Relaxed structures: Pbca PdS2(001) on Fd-3m Ge(110)

3 cells of PdS2(001) on 4 of Ge(110), with [010] along [001]; the film is strained by +1.8% and −2.7% in the plane and +1.4% along its normal. The learned potential PET-MAD placed the film on the substrate, for up to three pairs of terminations. DFT then relaxed up to 6 Å on each side of the interface, with the rest of the substrate held and the rest of the film rigid, and the same atoms of each slab alone.

The interface (88 Ge, 8 H, 36 Pd and 72 S atoms), relaxed in r2SCAN+rVV10:
204
Lattice="0 5.658 0 -16.0032 0 0 0 0 57.6" pbc="T T F"
H -15.992 1.942 6.866
H -11.992 1.942 6.866
H -7.991 1.942 6.866
H -3.99 1.942 6.866
H -14.002 5.136 6.862
H -10.001 5.136 6.862
H -6 5.136 6.862
H -1.999 5.136 6.862
Ge -15.999 2.852 8.108
Ge -11.999 2.852 8.108
Ge -7.998 2.852 8.108
Ge -3.997 2.852 8.108
Ge -13.999 4.229 8.108
Ge -9.998 4.229 8.108
Ge -5.997 4.229 8.108
Ge -1.997 4.229 8.108
Ge -13.999 0.001 10.079
Ge -9.998 0.001 10.079
Ge -5.998 0.001 10.079
Ge -1.997 0.001 10.079
Ge -15.999 1.418 10.079
Ge -11.998 1.418 10.079
Ge -7.998 1.418 10.079
Ge -3.997 1.418 10.079
Ge -16.001 2.829 12.082
Ge -12.001 2.829 12.082
Ge -8 2.829 12.082
Ge -3.999 2.829 12.082
Ge -14 4.246 12.081
Ge -9.999 4.246 12.081
Ge -5.999 4.246 12.081
Ge -1.998 4.246 12.081
Ge -14.003 0 14.082
Ge -10.002 0 14.082
Ge -6.001 0 14.082
Ge -2 0 14.082
Ge -12.002 1.415 14.082
Ge -8.002 1.415 14.082
Ge -4.001 1.415 14.082
Ge 0 1.415 14.082
Ge -12.002 2.829 16.082
Ge -8.002 2.829 16.082
Ge -4.001 2.829 16.082
Ge 0 2.829 16.082
Ge -14.003 4.244 16.082
Ge -10.002 4.244 16.082
Ge -6.001 4.244 16.082
Ge -2 4.244 16.082
Ge -14.003 0 18.083
Ge -10.002 0 18.083
Ge -6.001 0 18.083
Ge -2 0 18.083
Ge -12.002 1.415 18.083
Ge -8.002 1.415 18.083
Ge -4.001 1.415 18.083
Ge 0 1.415 18.083
Ge -12.002 2.829 20.083
Ge -8.002 2.829 20.083
Ge -4.001 2.829 20.083
Ge 0 2.829 20.083
Ge -14.003 4.244 20.083
Ge -10.002 4.244 20.083
Ge -6.001 4.244 20.083
Ge -2 4.244 20.083
Ge -14.003 0 22.084
Ge -10.002 0 22.084
Ge -6.001 0 22.084
Ge -2 0 22.084
Ge -12.002 1.415 22.084
Ge -8.002 1.415 22.084
Ge -4.001 1.415 22.084
Ge 0 1.415 22.084
Ge -15.976 2.833 24.075
Ge -12.012 2.808 24.092
Ge -8.008 2.833 24.098
Ge -4.012 2.838 24.105
Ge -13.98 4.247 24.071
Ge -10.024 4.236 24.069
Ge -1.991 4.234 24.064
Ge -6.015 4.251 24.115
Ge -1.945 0.063 25.997
Ge -15.926 1.441 26.079
Ge -8.075 1.383 26.099
Ge -4.008 1.366 26.097
Ge -13.966 5.648 26.095
Ge -10.074 5.647 26.051
Ge -6.034 0.01 26.152
Ge -12.017 1.491 26.172
Ge -14.008 3.787 27.673
Ge -1.794 4.119 27.791
Ge -8.3 3.035 27.91
Ge -3.889 2.927 27.986
Ge -6.077 4.111 28.106
Ge -15.99 2.49 28.34
Ge -11.873 2.798 28.331
Ge -10.149 4.622 28.25
S -1.554 4.965 29.87
S -8.48 2.046 30.167
S -3.152 2.043 30.16
S -6.852 4.885 30.278
Pd -9.216 5.522 30.495
S -12.5 5.043 30.718
Pd -3.649 5.529 30.761
S -14.01 2.241 30.856
Pd -6.338 2.681 30.947
Pd -1.073 2.842 30.887
Pd -11.796 2.784 31.119
S -9.579 3.384 31.373
Pd -14.569 0.067 31.486
S -5.75 0.484 31.533
S -4.155 3.325 31.475
S -11.182 0.596 31.762
S -15.191 3.563 31.991
S -0.65 0.914 32.148
S -8.585 0.897 34.222
S -3.268 0.899 34.233
S -12.31 3.725 34.235
S -6.981 3.722 34.211
S -1.657 3.721 34.245
S -13.902 0.897 34.269
Pd -1.106 0.269 34.815
Pd -11.782 0.264 34.881
Pd -6.457 0.264 34.873
Pd -14.448 3.099 34.868
Pd -9.111 3.094 34.873
Pd -3.779 3.095 34.9
S -11.242 2.462 35.507
S -5.908 2.462 35.507
S -0.574 2.462 35.507
S -14.996 5.29 35.511
S -9.662 5.29 35.511
S -4.327 5.29 35.511
S -13.909 2.459 38.073
S -8.575 2.459 38.073
S -3.241 2.459 38.073
S -12.334 5.289 38.075
S -7 5.289 38.075
S -1.665 5.289 38.075
Pd -14.456 0.263 38.706
Pd -9.121 0.263 38.706
Pd -3.787 0.263 38.706
Pd -11.787 3.092 38.703
Pd -6.453 3.092 38.703
Pd -1.118 3.092 38.703
S -11.246 0.896 39.332
S -5.912 0.896 39.332
S -0.577 0.896 39.332
S -14.997 3.722 39.33
S -9.663 3.722 39.33
S -4.328 3.722 39.33
S -13.909 0.895 41.899
S -8.575 0.895 41.899
S -3.24 0.895 41.899
S -12.33 3.726 41.895
S -6.995 3.726 41.895
S -1.661 3.726 41.895
Pd -11.785 0.263 42.526
Pd -6.451 0.263 42.526
Pd -1.116 0.263 42.526
Pd -14.452 3.095 42.526
Pd -9.118 3.095 42.526
Pd -3.783 3.095 42.526
S -11.242 2.462 43.153
S -5.908 2.462 43.153
S -0.574 2.462 43.153
S -14.996 5.29 43.157
S -9.662 5.29 43.157
S -4.327 5.29 43.157
S -13.909 2.459 45.719
S -8.575 2.459 45.719
S -3.241 2.459 45.719
S -12.334 5.289 45.721
S -7 5.289 45.721
S -1.665 5.289 45.721
Pd -11.787 3.092 46.349
Pd -6.453 3.092 46.349
Pd -1.118 3.092 46.349
Pd -14.456 0.263 46.352
Pd -9.121 0.263 46.352
Pd -3.787 0.263 46.352
S -11.248 0.898 46.972
S -5.914 0.898 46.972
S -0.579 0.898 46.972
S -14.994 3.725 46.97
S -9.66 3.725 46.97
S -4.326 3.725 46.97
S -13.912 0.883 49.518
S -8.578 0.883 49.518
S -3.243 0.883 49.518
S -12.327 3.712 49.52
S -6.992 3.712 49.52
S -1.658 3.712 49.52
Pd -11.78 0.25 50.123
Pd -6.445 0.25 50.123
Pd -1.111 0.25 50.123
Pd -14.461 3.08 50.123
Pd -9.126 3.08 50.123
Pd -3.792 3.08 50.123
S -11.249 2.443 50.783
S -5.915 2.443 50.783
S -0.581 2.443 50.783
S -14.991 5.272 50.782
S -9.657 5.272 50.782
S -4.322 5.272 50.782

The strained slab of Pbca PdS2(001) alone (36 Pd and 72 S atoms), relaxed in r2SCAN+rVV10:
108
Lattice="0 5.658 0 -16.0032 0 0 0 0 33.6" pbc="T T F"
S -13.88 2.49 6.623
S -8.546 2.49 6.623
S -3.211 2.49 6.623
S -12.29 5.319 6.623
S -6.955 5.319 6.623
S -1.621 5.319 6.623
Pd -14.407 0.303 7.298
Pd -9.072 0.303 7.298
Pd -3.738 0.303 7.298
Pd -11.763 3.132 7.298
Pd -6.429 3.132 7.298
Pd -1.095 3.132 7.298
S -11.215 0.935 7.897
S -5.881 0.935 7.897
S -0.546 0.935 7.897
S -14.955 3.764 7.897
S -9.62 3.764 7.897
S -4.286 3.764 7.897
S -13.882 0.945 10.429
S -8.548 0.945 10.429
S -3.214 0.945 10.429
S -12.29 3.775 10.427
S -6.955 3.775 10.427
S -1.621 3.775 10.427
Pd -11.752 0.311 11.057
Pd -6.418 0.311 11.057
Pd -1.083 0.311 11.057
Pd -14.419 3.14 11.057
Pd -9.085 3.14 11.057
Pd -3.75 3.14 11.057
S -11.209 2.505 11.691
S -5.874 2.505 11.691
S -0.54 2.505 11.691
S -14.962 5.333 11.696
S -9.628 5.333 11.696
S -4.294 5.333 11.696
S -13.876 2.502 14.258
S -8.541 2.502 14.258
S -3.207 2.502 14.258
S -12.3 5.332 14.26
S -6.966 5.332 14.26
S -1.632 5.332 14.26
Pd -14.422 0.306 14.891
Pd -9.087 0.306 14.891
Pd -3.753 0.306 14.891
Pd -11.754 3.135 14.887
Pd -6.419 3.135 14.887
Pd -1.085 3.135 14.887
S -11.212 0.939 15.517
S -5.878 0.939 15.517
S -0.544 0.939 15.517
S -14.963 3.765 15.515
S -9.629 3.765 15.515
S -4.295 3.765 15.515
S -13.875 0.938 18.084
S -8.541 0.938 18.084
S -3.207 0.938 18.084
S -12.296 3.769 18.08
S -6.962 3.769 18.08
S -1.627 3.769 18.08
Pd -11.751 0.306 18.711
Pd -6.417 0.306 18.711
Pd -1.083 0.306 18.711
Pd -14.418 3.138 18.71
Pd -9.084 3.138 18.71
Pd -3.75 3.138 18.71
S -11.209 2.505 19.338
S -5.874 2.505 19.338
S -0.54 2.505 19.338
S -14.962 5.333 19.342
S -9.628 5.333 19.342
S -4.294 5.333 19.342
S -13.876 2.502 21.904
S -8.541 2.502 21.904
S -3.207 2.502 21.904
S -12.3 5.332 21.906
S -6.966 5.332 21.906
S -1.632 5.332 21.906
Pd -14.422 0.306 22.537
Pd -9.087 0.306 22.537
Pd -3.753 0.306 22.537
Pd -11.754 3.135 22.534
Pd -6.419 3.135 22.534
Pd -1.085 3.135 22.534
S -11.214 0.941 23.157
S -5.88 0.941 23.157
S -0.546 0.941 23.157
S -14.961 3.768 23.155
S -9.626 3.768 23.155
S -4.292 3.768 23.155
S -13.878 0.926 25.703
S -8.544 0.926 25.703
S -3.21 0.926 25.703
S -12.293 3.756 25.705
S -6.958 3.756 25.705
S -1.624 3.756 25.705
Pd -11.746 0.293 26.308
Pd -6.412 0.293 26.308
Pd -1.077 0.293 26.308
Pd -14.427 3.123 26.308
Pd -9.093 3.123 26.308
Pd -3.758 3.123 26.308
S -11.216 2.486 26.968
S -5.881 2.486 26.968
S -0.547 2.486 26.968
S -14.957 5.316 26.967
S -9.623 5.316 26.967
S -4.288 5.316 26.967
